Relaxed crystal structures

SrCa3Si4 (Pmm2), relaxed in r2SCAN:
{"group": "Pmm2", "cell": {"a": 3.937, "b": 4.607, "c": 10.913}, "sites": [["Sr", "1a", 0, 0, 0], ["Ca", "1b", 0, 0.5, 0.4987], ["Ca", "1c", 0.5, 0, 0.7174], ["Ca", "1d", 0.5, 0.5, 0.2286], ["Si", "1a", 0, 0, 0.2967], ["Si", "1b", 0, 0.5, 0.7834], ["Si", "1c", 0.5, 0, 0.431], ["Si", "1d", 0.5, 0.5, 0.9166]]}

Cs3AuSi4 (Pmmn), relaxed in r2SCAN:
{"group": "Pmmn", "origin": 2, "cell": {"a": 7.272, "b": 13.105, "c": 5.953}, "sites": [["Cs", "2a", 0.25, 0.25, 0.0661], ["Cs", "4e", 0.25, 0.0195, 0.6491], ["Au", "2b", 0.25, 0.75, 0.7984], ["Si", "4e", 0.25, 0.6525, 0.1642], ["Si", "4f", 0.5757, 0.25, 0.57]]}

MoPt3Si4 (Pnma), relaxed in r2SCAN:
{"group": "Pnma", "cell": {"a": 5.531, "b": 3.499, "c": 24.442}, "sites": [["Mo", "4c", 0.0042, 0.25, 0.2102], ["Pt", "4c", 0.496, 0.25, 0.5484], ["Pt", "4c", 0.5025, 0.25, 0.1694], ["Pt", "4c", 0.496, 0.25, 0.9258], ["Si", "4c", 0.1597, 0.25, 0.1097], ["Si", "4c", 0.1802, 0.25, 0.8542], ["Si", "4c", 0.1793, 0.25, 0.4806], ["Si", "4c", 0.168, 0.25, 0.7256]]}

MoPt3Si4 (Pnma), relaxed in PBEsol:
{"group": "Pnma", "cell": {"a": 5.501, "b": 3.496, "c": 24.297}, "sites": [["Mo", "4c", 0.0056, 0.25, 0.2103], ["Pt", "4c", 0.4992, 0.25, 0.548], ["Pt", "4c", 0.5054, 0.25, 0.1698], ["Pt", "4c", 0.4999, 0.25, 0.9251], ["Si", "4c", 0.1609, 0.25, 0.1095], ["Si", "4c", 0.179, 0.25, 0.8539], ["Si", "4c", 0.179, 0.25, 0.4802], ["Si", "4c", 0.168, 0.25, 0.7258]]}
